Relaxed structures: Pm-3m Mg3NF3(100) on Fm-3m GeTe(100)

5 cells of Mg3NF3(100) on 5 of GeTe(100), with [01-2] along [01-3]; the film is strained by +0.5% and +0.5% in the plane and +0.0% along its normal. The learned potential PET-MAD placed the film on the substrate, for up to three pairs of terminations. DFT then relaxed up to 6 Å on each side of the interface, with the rest of the substrate held and the rest of the film rigid, and the same atoms of each slab alone.

The interface (75 F, 40 Ge, 75 Mg, 25 N and 40 Te atoms), relaxed in r2SCAN+rVV10:
255
Lattice="4.2036 8.4071 0 -8.4071 4.2036 0 0 0 56" pbc="T T F"
Te -4.203 4.084 6.622
Te 0.001 4.084 6.622
Te -4.203 8.287 6.622
Te 0.001 8.288 6.622
Te -4.203 12.491 6.622
Ge -2.101 2.268 6.794
Ge -6.304 6.472 6.794
Ge -2.101 6.472 6.794
Ge 2.103 6.472 6.794
Ge -2.101 10.676 6.794
Ge -0.004 0.092 9.456
Ge -4.208 4.295 9.456
Ge -0.004 4.295 9.456
Ge -4.208 8.499 9.456
Ge -0.004 8.499 9.456
Te -2.101 2.001 9.576
Te -6.305 6.205 9.576
Te -2.101 6.205 9.576
Te 2.102 6.205 9.576
Te -2.101 10.408 9.576
Te 0 0 12.598
Ge -2.102 2.102 12.598
Te -4.204 4.204 12.598
Te 0 4.204 12.598
Ge -6.305 6.305 12.598
Ge -2.102 6.305 12.598
Ge 2.102 6.305 12.598
Te -4.204 8.407 12.598
Te 0 8.407 12.598
Ge -2.102 10.509 12.598
Ge 0 0 15.571
Te -2.102 2.102 15.571
Ge -4.204 4.204 15.571
Ge 0 4.204 15.571
Te -6.305 6.305 15.571
Te -2.102 6.305 15.571
Te 2.102 6.305 15.571
Ge -4.204 8.407 15.571
Ge 0 8.407 15.571
Te -2.102 10.509 15.571
Te 0 0 18.543
Ge -2.102 2.102 18.543
Te -4.204 4.204 18.543
Te 0 4.204 18.543
Ge -6.305 6.305 18.543
Ge -2.102 6.305 18.543
Ge 2.102 6.305 18.543
Te -4.204 8.407 18.543
Te 0 8.407 18.543
Ge -2.102 10.509 18.543
Ge 0 0 21.515
Te -2.102 2.102 21.515
Ge -4.204 4.204 21.515
Ge 0 4.204 21.515
Te -6.305 6.305 21.515
Te -2.102 6.305 21.515
Te 2.102 6.305 21.515
Ge -4.204 8.407 21.515
Ge 0 8.407 21.515
Te -2.102 10.509 21.515
Ge 2.093 6.413 24.387
Ge -6.279 6.445 24.543
Te -4.224 8.369 24.463
Te 0.003 8.358 24.468
Te -4.185 12.549 24.512
Ge -2.161 2.109 24.552
Te -4.213 4.125 24.63
Te -0.009 4.159 24.562
Ge -2.128 6.479 24.597
Ge -2.131 10.468 24.659
Ge -8.196 4.26 27.264
Ge -0.085 4.392 27.311
Ge -4.132 4.388 27.388
Te -2.1 6.335 27.387
Te 2.072 6.306 27.389
Te -2.016 2.042 27.521
Te -6.277 6.262 27.455
Te -2.178 10.436 27.55
Ge -4.408 8.782 28.329
Ge 0.559 8.404 28.383
Mg -1.398 1.153 30.429
Mg 2.352 6.555 30.366
N 1.036 8.273 30.391
N -4.731 9.049 30.36
F -4.426 12.001 30.423
Mg -6.872 4.912 30.507
F 0.716 5.313 30.502
Mg -6.513 7.758 30.475
Mg -3.043 10.41 30.5
N 0.251 2.352 30.633
Mg -1.024 3.996 30.555
Mg -3.95 4.449 30.585
F -5.173 6.173 30.649
Mg -0.655 6.909 30.569
Mg -3.468 7.309 30.612
F -1.851 8.643 30.635
Mg -0.23 10.011 30.633
F -2.72 2.749 30.699
N -5.635 3.256 30.682
N -2.262 5.654 30.677
F 2.359 6.555 32.494
F -1.466 1.034 32.622
F -0.522 6.982 32.636
F -6.417 7.872 32.609
Mg 1.115 8.226 32.639
Mg -4.794 9.097 32.636
F -3.174 10.332 32.621
Mg 0.244 2.335 32.672
Mg -5.661 3.258 32.706
F -0.99 4.016 32.721
F -3.954 4.458 32.743
F -6.914 4.889 32.718
Mg -2.26 5.647 32.711
F -3.55 7.443 32.656
F -0.152 9.865 32.664
Mg -1.431 1.083 34.746
Mg -3.532 7.398 34.749
Mg -6.47 7.816 34.739
N 1.102 8.221 34.748
F -1.849 8.653 34.747
N -4.798 9.085 34.745
Mg -0.167 9.909 34.747
N 0.253 2.348 34.763
F -2.692 2.761 34.769
N -5.64 3.182 34.772
Mg -1.002 4.024 34.773
Mg -3.952 4.449 34.779
Mg -6.899 4.875 34.774
F 0.681 5.293 34.756
N -2.263 5.718 34.772
F -5.21 6.139 34.768
Mg 2.355 6.551 34.766
Mg -0.582 6.973 34.752
Mg -3.116 10.335 34.752
F -4.378 12.013 34.761
F -1.429 1.084 36.853
Mg 0.252 2.345 36.853
Mg -5.633 3.186 36.853
F -1.009 4.027 36.853
F -3.951 4.447 36.853
F -6.894 4.867 36.853
Mg -2.27 5.708 36.853
F 2.354 6.549 36.853
F -0.588 6.969 36.853
F -3.531 7.39 36.853
F -6.473 7.81 36.853
Mg 1.093 8.23 36.853
Mg -4.792 9.071 36.853
F -0.168 9.912 36.853
F -3.11 10.332 36.853
Mg -1.429 1.084 38.943
N 0.252 2.345 38.943
F -2.69 2.766 38.943
N -5.633 3.186 38.943
Mg -1.009 4.027 38.943
Mg -3.951 4.447 38.943
Mg -6.894 4.867 38.943
F 0.673 5.288 38.943
N -2.27 5.708 38.943
F -5.212 6.129 38.943
Mg 2.354 6.549 38.943
Mg -0.588 6.969 38.943
Mg -3.531 7.39 38.943
Mg -6.473 7.81 38.943
N 1.093 8.23 38.943
F -1.849 8.651 38.943
N -4.792 9.071 38.943
Mg -0.168 9.912 38.943
Mg -3.11 10.332 38.943
F -4.372 12.014 38.943
F -1.429 1.084 41.033
Mg 0.252 2.345 41.033
Mg -5.633 3.186 41.033
F -1.009 4.027 41.033
F -3.951 4.447 41.033
F -6.894 4.867 41.033
Mg -2.27 5.708 41.033
F 2.354 6.549 41.033
F -0.588 6.969 41.033
F -3.531 7.39 41.033
F -6.473 7.81 41.033
Mg 1.093 8.23 41.033
Mg -4.792 9.071 41.033
F -0.168 9.912 41.033
F -3.11 10.332 41.033
Mg -1.429 1.084 43.123
N 0.252 2.345 43.123
F -2.69 2.766 43.123
N -5.633 3.186 43.123
Mg -1.009 4.027 43.123
Mg -3.951 4.447 43.123
Mg -6.894 4.867 43.123
F 0.673 5.288 43.123
N -2.27 5.708 43.123
F -5.212 6.129 43.123
Mg 2.354 6.549 43.123
Mg -0.588 6.969 43.123
Mg -3.531 7.39 43.123
Mg -6.473 7.81 43.123
N 1.093 8.23 43.123
F -1.849 8.651 43.123
N -4.792 9.071 43.123
Mg -0.168 9.912 43.123
Mg -3.11 10.332 43.123
F -4.372 12.014 43.123
F -1.431 1.084 45.214
Mg 0.25 2.344 45.214
Mg -5.635 3.185 45.214
F -1.013 4.024 45.214
F -3.954 4.447 45.214
F -6.898 4.865 45.214
Mg -2.272 5.707 45.214
F 2.35 6.547 45.214
F -0.591 6.969 45.214
F -3.535 7.387 45.214
F -6.476 7.809 45.214
Mg 1.091 8.229 45.214
Mg -4.794 9.07 45.214
F -0.172 9.909 45.214
F -3.113 10.332 45.214
Mg -1.433 1.084 47.327
N 0.249 2.343 47.3
F -2.694 2.764 47.287
N -5.636 3.184 47.3
Mg -1.014 4.024 47.327
Mg -3.956 4.447 47.327
Mg -6.899 4.865 47.327
F 0.668 5.287 47.287
N -2.273 5.706 47.3
F -5.216 6.127 47.287
Mg 2.349 6.546 47.327
Mg -0.593 6.969 47.327
Mg -3.536 7.387 47.327
Mg -6.478 7.81 47.327
N 1.089 8.228 47.3
F -1.854 8.649 47.287
N -4.796 9.069 47.3
Mg -0.173 9.909 47.327
Mg -3.115 10.332 47.327
F -4.376 12.012 47.287
Mg 0.249 2.343 49.348
Mg -5.636 3.184 49.348
Mg -2.273 5.706 49.348
Mg 1.089 8.228 49.348
Mg -4.796 9.069 49.348
F -1.435 1.084 49.418
F -1.015 4.026 49.418
F -3.957 4.447 49.418
F -6.9 4.867 49.418
F 2.348 6.548 49.418
F -0.594 6.969 49.418
F -3.537 7.389 49.418
F -6.479 7.809 49.418
F -0.174 9.911 49.418
F -3.116 10.332 49.418

The strained slab of Pm-3m Mg3NF3(100) alone (75 F, 75 Mg and 25 N atoms), relaxed in r2SCAN+rVV10:
175
Lattice="4.2036 8.4071 0 -8.4071 4.2036 0 0 0 33.6" pbc="T T F"
F -2.694 2.749 7.284
F 0.669 5.271 7.284
F -5.216 6.112 7.284
F -1.853 8.634 7.284
F -4.375 11.996 7.284
Mg -1.433 1.067 7.47
N 0.249 2.328 7.493
N -5.636 3.169 7.493
Mg -1.012 4.01 7.47
Mg -3.955 4.43 7.47
Mg -6.897 4.85 7.47
N -2.273 5.691 7.493
Mg 2.35 6.532 7.47
Mg -0.592 6.952 7.47
Mg -3.535 7.372 7.47
Mg -6.477 7.793 7.47
N 1.089 8.213 7.493
N -4.796 9.054 7.493
Mg -0.172 9.895 7.47
Mg -3.114 10.315 7.47
F -1.432 1.067 9.577
Mg 0.249 2.329 9.583
Mg -5.636 3.169 9.583
F -1.012 4.01 9.577
F -3.954 4.43 9.577
F -6.897 4.851 9.577
Mg -2.273 5.691 9.583
F 2.351 6.532 9.577
F -0.592 6.952 9.577
F -3.534 7.373 9.577
F -6.477 7.793 9.577
Mg 1.09 8.213 9.583
Mg -4.795 9.054 9.583
F -0.171 9.895 9.577
F -3.114 10.315 9.577
Mg -1.432 1.068 11.679
N 0.25 2.329 11.679
F -2.692 2.749 11.674
N -5.635 3.169 11.679
Mg -1.011 4.01 11.679
Mg -3.954 4.431 11.679
Mg -6.896 4.851 11.679
F 0.67 5.271 11.674
N -2.272 5.692 11.679
F -5.215 6.112 11.674
Mg 2.352 6.532 11.679
Mg -0.591 6.953 11.679
Mg -3.533 7.373 11.679
Mg -6.476 7.793 11.679
N 1.09 8.214 11.679
F -1.852 8.634 11.674
N -4.795 9.055 11.679
Mg -0.171 9.895 11.679
Mg -3.113 10.316 11.679
F -4.374 11.997 11.674
F -1.43 1.068 13.774
Mg 0.251 2.329 13.774
Mg -5.634 3.17 13.774
F -1.01 4.011 13.774
F -3.953 4.431 13.774
F -6.895 4.851 13.774
Mg -2.271 5.692 13.774
F 2.353 6.533 13.774
F -0.59 6.953 13.774
F -3.532 7.373 13.774
F -6.475 7.794 13.774
Mg 1.092 8.214 13.774
Mg -4.793 9.055 13.774
F -0.169 9.896 13.774
F -3.112 10.316 13.774
Mg -1.43 1.068 15.864
N 0.251 2.329 15.864
F -2.692 2.749 15.864
N -5.634 3.17 15.864
Mg -1.01 4.011 15.864
Mg -3.953 4.431 15.864
Mg -6.895 4.851 15.864
F 0.671 5.272 15.864
N -2.271 5.692 15.864
F -5.214 6.112 15.864
Mg 2.353 6.533 15.864
Mg -0.59 6.953 15.864
Mg -3.532 7.373 15.864
Mg -6.475 7.794 15.864
N 1.092 8.214 15.864
F -1.851 8.634 15.864
N -4.793 9.055 15.864
Mg -0.169 9.896 15.864
Mg -3.112 10.316 15.864
F -4.373 11.997 15.864
F -1.43 1.068 17.954
Mg 0.251 2.329 17.954
Mg -5.634 3.17 17.954
F -1.01 4.011 17.954
F -3.953 4.431 17.954
F -6.895 4.851 17.954
Mg -2.271 5.692 17.954
F 2.353 6.533 17.954
F -0.59 6.953 17.954
F -3.532 7.373 17.954
F -6.475 7.794 17.954
Mg 1.092 8.214 17.954
Mg -4.793 9.055 17.954
F -0.169 9.896 17.954
F -3.112 10.316 17.954
Mg -1.43 1.068 20.045
N 0.251 2.329 20.045
F -2.692 2.749 20.045
N -5.634 3.17 20.045
Mg -1.01 4.011 20.045
Mg -3.953 4.431 20.045
Mg -6.895 4.851 20.045
F 0.671 5.272 20.045
N -2.271 5.692 20.045
F -5.214 6.112 20.045
Mg 2.353 6.533 20.045
Mg -0.59 6.953 20.045
Mg -3.532 7.373 20.045
Mg -6.475 7.794 20.045
N 1.092 8.214 20.045
F -1.851 8.634 20.045
N -4.793 9.055 20.045
Mg -0.169 9.896 20.045
Mg -3.112 10.316 20.045
F -4.373 11.997 20.045
F -1.433 1.068 22.135
Mg 0.249 2.328 22.136
Mg -5.636 3.169 22.136
F -1.014 4.008 22.135
F -3.955 4.43 22.135
F -6.899 4.849 22.135
Mg -2.273 5.691 22.136
F 2.349 6.531 22.135
F -0.592 6.953 22.135
F -3.536 7.371 22.135
F -6.477 7.793 22.135
Mg 1.09 8.213 22.136
Mg -4.795 9.054 22.136
F -0.173 9.893 22.135
F -3.114 10.315 22.135
Mg -1.435 1.068 24.248
N 0.247 2.327 24.221
F -2.696 2.748 24.208
N -5.638 3.168 24.221
Mg -1.015 4.008 24.248
Mg -3.957 4.431 24.248
Mg -6.9 4.849 24.248
F 0.667 5.27 24.208
N -2.275 5.69 24.221
F -5.218 6.111 24.208
Mg 2.347 6.53 24.248
Mg -0.594 6.953 24.248
Mg -3.538 7.371 24.248
Mg -6.479 7.794 24.248
N 1.088 8.212 24.221
F -1.855 8.633 24.208
N -4.797 9.053 24.221
Mg -0.175 9.893 24.248
Mg -3.116 10.316 24.248
F -4.377 11.996 24.208
F -1.436 1.068 26.339
Mg 0.247 2.327 26.27
Mg -5.638 3.168 26.27
F -1.016 4.01 26.339
F -3.959 4.431 26.339
F -6.901 4.851 26.339
Mg -2.275 5.69 26.27
F 2.347 6.532 26.339
F -0.596 6.953 26.339
F -3.538 7.373 26.339
F -6.481 7.793 26.339
Mg 1.088 8.212 26.27
Mg -4.797 9.053 26.27
F -0.176 9.895 26.339
F -3.118 10.316 26.339

The interface (75 F, 40 Ge, 75 Mg, 25 N and 40 Te atoms), relaxed in r2SCAN+rVV10:
255
Lattice="4.2036 8.4071 0 -8.4071 4.2036 0 0 0 56" pbc="T T F"
Te -4.203 4.084 6.536
Te 0.001 4.084 6.536
Te -4.203 8.287 6.536
Te 0.001 8.288 6.536
Te -4.203 12.491 6.536
Ge -2.101 2.268 6.708
Ge -6.304 6.472 6.708
Ge -2.101 6.472 6.708
Ge 2.103 6.472 6.708
Ge -2.101 10.676 6.708
Ge -0.004 0.092 9.37
Ge -4.208 4.295 9.37
Ge -0.004 4.295 9.37
Ge -4.208 8.499 9.37
Ge -0.004 8.499 9.37
Te -2.101 2.001 9.49
Te -6.305 6.205 9.49
Te -2.101 6.205 9.49
Te 2.102 6.205 9.49
Te -2.101 10.408 9.49
Te 0 0 12.513
Ge -2.102 2.102 12.513
Te -4.204 4.204 12.513
Te 0 4.204 12.513
Ge -6.305 6.305 12.513
Ge -2.102 6.305 12.513
Ge 2.102 6.305 12.513
Te -4.204 8.407 12.513
Te 0 8.407 12.513
Ge -2.102 10.509 12.513
Ge 0 0 15.485
Te -2.102 2.102 15.485
Ge -4.204 4.204 15.485
Ge 0 4.204 15.485
Te -6.305 6.305 15.485
Te -2.102 6.305 15.485
Te 2.102 6.305 15.485
Ge -4.204 8.407 15.485
Ge 0 8.407 15.485
Te -2.102 10.509 15.485
Te 0 0 18.457
Ge -2.102 2.102 18.457
Te -4.204 4.204 18.457
Te 0 4.204 18.457
Ge -6.305 6.305 18.457
Ge -2.102 6.305 18.457
Ge 2.102 6.305 18.457
Te -4.204 8.407 18.457
Te 0 8.407 18.457
Ge -2.102 10.509 18.457
Ge 0 0 21.43
Te -2.102 2.102 21.43
Ge -4.204 4.204 21.43
Ge 0 4.204 21.43
Te -6.305 6.305 21.43
Te -2.102 6.305 21.43
Te 2.102 6.305 21.43
Ge -4.204 8.407 21.43
Ge 0 8.407 21.43
Te -2.102 10.509 21.43
Te -4.202 4.16 24.446
Te 0.012 4.162 24.489
Te -4.197 8.357 24.475
Te 0.005 8.356 24.542
Ge -2.11 10.633 24.519
Te -4.203 12.573 24.463
Ge -2.078 2.224 24.57
Ge -6.3 6.401 24.642
Ge -2.107 6.395 24.562
Ge 2.124 6.395 24.595
Ge -4.226 4.352 27.243
Ge 0.008 0.177 27.27
Ge 0.028 4.402 27.29
Ge -4.148 8.554 27.263
Ge 0.014 8.627 27.302
Te -2.099 2.075 27.409
Te -2.125 6.243 27.416
Te 2.133 6.254 27.42
Te -2.102 10.474 27.39
Te -6.304 6.254 27.453
F -4.839 4.263 30.342
F -7.826 4.676 30.335
F 1.002 3.447 30.377
F -1.909 3.859 30.399
F -4.434 7.224 30.379
F 1.857 9.271 30.431
F -1.044 9.698 30.425
F -4.036 10.13 30.387
Mg -2.329 11.381 30.438
Mg -0.683 2.166 30.463
Mg -3.152 5.549 30.467
F 1.413 6.356 30.463
F -1.47 6.799 30.463
Mg 0.19 8.027 30.515
Mg -5.717 8.894 30.48
N -0.656 2.155 32.51
F -3.597 2.583 32.521
Mg 1.02 3.419 32.498
Mg -1.919 3.842 32.501
Mg -4.859 4.261 32.475
Mg -7.804 4.677 32.476
N -3.183 5.524 32.515
F -6.125 5.939 32.493
Mg 1.443 6.358 32.533
Mg -1.496 6.785 32.53
Mg -4.44 7.204 32.495
F 3.132 7.618 32.53
F -2.76 8.467 32.535
N -5.703 8.879 32.523
Mg 1.867 9.299 32.516
Mg -1.072 9.724 32.508
Mg -4.019 10.143 32.493
N -2.336 11.409 32.493
F -0.24 5.096 32.551
N 0.187 8.043 32.554
Mg -0.65 2.155 34.606
F 1.027 3.411 34.603
F -1.92 3.835 34.601
F -4.865 4.259 34.596
F -7.798 4.679 34.595
Mg -3.188 5.514 34.608
F 1.45 6.356 34.616
F -1.504 6.779 34.614
F -4.443 7.196 34.604
Mg 0.185 8.047 34.62
Mg -5.695 8.876 34.611
F 1.873 9.306 34.611
F -1.08 9.733 34.606
F -4.015 10.146 34.598
Mg -2.339 11.412 34.601
N -0.656 2.155 36.701
F -3.598 2.575 36.701
Mg 1.026 3.416 36.701
Mg -1.917 3.837 36.701
Mg -4.859 4.257 36.701
Mg -7.802 4.677 36.701
F -0.235 5.098 36.701
N -3.178 5.518 36.701
F -6.12 5.938 36.701
Mg 1.446 6.359 36.701
Mg -1.496 6.779 36.701
Mg -4.439 7.199 36.701
F 3.127 7.62 36.701
N 0.185 8.04 36.701
F -2.757 8.46 36.701
N -5.7 8.881 36.701
Mg 1.866 9.301 36.701
Mg -1.076 9.722 36.701
Mg -4.019 10.142 36.701
N -2.337 11.403 36.701
Mg -0.656 2.155 38.792
F 1.026 3.416 38.792
F -1.917 3.837 38.792
F -4.859 4.257 38.792
F -7.802 4.677 38.792
Mg -3.178 5.518 38.792
F 1.446 6.359 38.792
F -1.496 6.779 38.792
F -4.439 7.199 38.792
Mg 0.185 8.04 38.792
Mg -5.7 8.881 38.792
F 1.866 9.301 38.792
F -1.076 9.722 38.792
F -4.019 10.142 38.792
Mg -2.337 11.403 38.792
N -0.656 2.155 40.882
F -3.598 2.575 40.882
Mg 1.026 3.416 40.882
Mg -1.917 3.837 40.882
Mg -4.859 4.257 40.882
Mg -7.802 4.677 40.882
F -0.235 5.098 40.882
N -3.178 5.518 40.882
F -6.12 5.938 40.882
Mg 1.446 6.359 40.882
Mg -1.496 6.779 40.882
Mg -4.439 7.199 40.882
F 3.127 7.62 40.882
N 0.185 8.04 40.882
F -2.757 8.46 40.882
N -5.7 8.881 40.882
Mg 1.866 9.301 40.882
Mg -1.076 9.722 40.882
Mg -4.019 10.142 40.882
N -2.337 11.403 40.882
Mg -0.656 2.155 42.972
F 1.026 3.416 42.972
F -1.917 3.837 42.972
F -4.859 4.257 42.972
F -7.802 4.677 42.972
Mg -3.178 5.518 42.972
F 1.446 6.359 42.972
F -1.496 6.779 42.972
F -4.439 7.199 42.972
Mg 0.185 8.04 42.972
Mg -5.7 8.881 42.972
F 1.866 9.301 42.972
F -1.076 9.722 42.972
F -4.019 10.142 42.972
Mg -2.337 11.403 42.972
N -0.656 2.154 45.061
F -3.6 2.575 45.057
Mg 1.025 3.416 45.069
Mg -1.918 3.836 45.069
Mg -4.86 4.257 45.069
Mg -7.803 4.677 45.069
F -0.237 5.098 45.057
N -3.178 5.517 45.061
F -6.122 5.938 45.057
Mg 1.445 6.359 45.069
Mg -1.497 6.779 45.069
Mg -4.44 7.199 45.069
F 3.126 7.62 45.057
N 0.185 8.039 45.061
F -2.759 8.46 45.057
N -5.7 8.88 45.061
Mg 1.865 9.301 45.069
Mg -1.077 9.721 45.069
Mg -4.02 10.142 45.069
N -2.338 11.402 45.061
Mg -0.66 2.153 47.164
F 1.023 3.415 47.158
F -1.922 3.832 47.158
F -4.862 4.255 47.158
F -7.807 4.673 47.158
Mg -3.182 5.516 47.164
F 1.441 6.355 47.158
F -1.499 6.778 47.158
F -4.444 7.195 47.158
Mg 0.181 8.038 47.164
Mg -5.704 8.879 47.164
F 1.864 9.3 47.158
F -1.081 9.717 47.158
F -4.021 10.14 47.158
Mg -2.341 11.401 47.164
N -0.661 2.153 49.254
Mg 1.02 3.415 49.288
Mg -1.923 3.835 49.286
Mg -4.865 4.256 49.288
Mg -7.808 4.675 49.286
N -3.184 5.516 49.254
Mg 1.44 6.357 49.286
Mg -1.502 6.778 49.288
Mg -4.445 7.197 49.286
N 0.179 8.038 49.254
N -5.706 8.879 49.254
Mg 1.861 9.3 49.288
Mg -1.082 9.72 49.286
Mg -4.024 10.141 49.288
N -2.343 11.401 49.254
F -3.604 2.572 49.485
F -0.241 5.095 49.485
F -6.127 5.935 49.485
F 3.121 7.617 49.485
F -2.764 8.457 49.485

The strained slab of Pm-3m Mg3NF3(100) alone (75 F, 75 Mg and 25 N atoms), relaxed in r2SCAN+rVV10:
175
Lattice="4.2036 8.4071 0 -8.4071 4.2036 0 0 0 33.6" pbc="T T F"
F 1.032 3.41 7.244
F -1.91 3.831 7.244
F -4.853 4.251 7.244
F -7.795 4.672 7.244
F 1.452 6.353 7.244
F -1.49 6.773 7.244
F -4.432 7.194 7.244
F 1.873 9.295 7.244
F -1.07 9.716 7.244
F -4.012 10.136 7.244
Mg -0.649 2.149 7.342
Mg -3.171 5.512 7.342
Mg 0.191 8.034 7.342
Mg -5.693 8.875 7.342
Mg -2.331 11.397 7.342
N -0.649 2.15 9.376
F -3.592 2.57 9.382
Mg 1.032 3.411 9.356
Mg -1.91 3.831 9.356
Mg -4.853 4.251 9.356
Mg -7.795 4.671 9.356
F -0.229 5.092 9.381
N -3.171 5.512 9.376
F -6.114 5.933 9.381
Mg 1.453 6.353 9.356
Mg -1.49 6.773 9.356
Mg -4.432 7.194 9.356
F 3.134 7.614 9.382
N 0.192 8.034 9.376
F -2.751 8.455 9.382
N -5.693 8.875 9.376
Mg 1.873 9.296 9.356
Mg -1.07 9.716 9.356
Mg -4.012 10.136 9.356
N -2.33 11.397 9.376
Mg -0.648 2.15 11.465
F 1.033 3.411 11.458
F -1.91 3.831 11.458
F -4.851 4.252 11.458
F -7.794 4.672 11.458
Mg -3.17 5.513 11.465
F 1.453 6.353 11.458
F -1.489 6.774 11.458
F -4.432 7.194 11.458
Mg 0.193 8.035 11.465
Mg -5.692 8.875 11.465
F 1.874 9.296 11.458
F -1.069 9.716 11.458
F -4.011 10.137 11.458
Mg -2.329 11.398 11.465
N -0.647 2.15 13.556
F -3.589 2.571 13.556
Mg 1.035 3.411 13.556
Mg -1.908 3.832 13.556
Mg -4.85 4.252 13.556
Mg -7.793 4.672 13.556
F -0.227 5.093 13.556
N -3.169 5.513 13.556
F -6.111 5.933 13.556
Mg 1.455 6.354 13.556
Mg -1.487 6.774 13.556
Mg -4.43 7.195 13.556
F 3.136 7.615 13.556
N 0.194 8.035 13.556
F -2.749 8.456 13.556
N -5.691 8.876 13.556
Mg 1.875 9.296 13.556
Mg -1.067 9.717 13.556
Mg -4.01 10.137 13.556
N -2.328 11.398 13.556
Mg -0.647 2.15 15.646
F 1.035 3.411 15.646
F -1.908 3.832 15.646
F -4.85 4.252 15.646
F -7.793 4.672 15.646
Mg -3.169 5.513 15.646
F 1.455 6.354 15.646
F -1.487 6.774 15.646
F -4.43 7.195 15.646
Mg 0.194 8.035 15.646
Mg -5.691 8.876 15.646
F 1.875 9.296 15.646
F -1.067 9.717 15.646
F -4.01 10.137 15.646
Mg -2.328 11.398 15.646
N -0.647 2.15 17.736
F -3.589 2.571 17.736
Mg 1.035 3.411 17.736
Mg -1.908 3.832 17.736
Mg -4.85 4.252 17.736
Mg -7.793 4.672 17.736
F -0.227 5.093 17.736
N -3.169 5.513 17.736
F -6.111 5.933 17.736
Mg 1.455 6.354 17.736
Mg -1.487 6.774 17.736
Mg -4.43 7.195 17.736
F 3.136 7.615 17.736
N 0.194 8.035 17.736
F -2.749 8.456 17.736
N -5.691 8.876 17.736
Mg 1.875 9.296 17.736
Mg -1.067 9.717 17.736
Mg -4.01 10.137 17.736
N -2.328 11.398 17.736
Mg -0.647 2.15 19.826
F 1.035 3.411 19.826
F -1.908 3.832 19.826
F -4.85 4.252 19.826
F -7.793 4.672 19.826
Mg -3.169 5.513 19.826
F 1.455 6.354 19.826
F -1.487 6.774 19.826
F -4.43 7.195 19.826
Mg 0.194 8.035 19.826
Mg -5.691 8.876 19.826
F 1.875 9.296 19.826
F -1.067 9.717 19.826
F -4.01 10.137 19.826
Mg -2.328 11.398 19.826
N -0.647 2.149 21.916
F -3.591 2.571 21.911
Mg 1.034 3.412 21.923
Mg -1.909 3.831 21.923
Mg -4.851 4.252 21.923
Mg -7.794 4.672 21.923
F -0.228 5.093 21.911
N -3.169 5.512 21.916
F -6.113 5.933 21.911
Mg 1.454 6.354 21.923
Mg -1.488 6.774 21.923
Mg -4.431 7.194 21.923
F 3.134 7.615 21.911
N 0.193 8.034 21.916
F -2.75 8.456 21.911
N -5.691 8.875 21.916
Mg 1.874 9.296 21.923
Mg -1.068 9.716 21.923
Mg -4.011 10.137 21.923
N -2.329 11.397 21.916
Mg -0.651 2.148 24.019
F 1.032 3.41 24.012
F -1.913 3.828 24.012
F -4.853 4.25 24.012
F -7.798 4.668 24.012
Mg -3.173 5.511 24.019
F 1.45 6.35 24.012
F -1.49 6.773 24.012
F -4.435 7.19 24.012
Mg 0.19 8.033 24.019
Mg -5.695 8.874 24.019
F 1.873 9.295 24.012
F -1.072 9.713 24.012
F -4.013 10.136 24.012
Mg -2.332 11.396 24.019
N -0.653 2.148 26.108
Mg 1.029 3.41 26.142
Mg -1.914 3.83 26.14
Mg -4.856 4.251 26.142
Mg -7.799 4.67 26.14
N -3.175 5.511 26.108
Mg 1.449 6.352 26.14
Mg -1.493 6.773 26.142
Mg -4.436 7.192 26.14
N 0.188 8.033 26.108
N -5.697 8.874 26.108
Mg 1.87 9.295 26.142
Mg -1.073 9.715 26.14
Mg -4.015 10.136 26.142
N -2.334 11.396 26.108
F -3.595 2.568 26.34
F -0.233 5.09 26.34
F -6.118 5.93 26.34
F 3.13 7.612 26.34
F -2.755 8.453 26.34
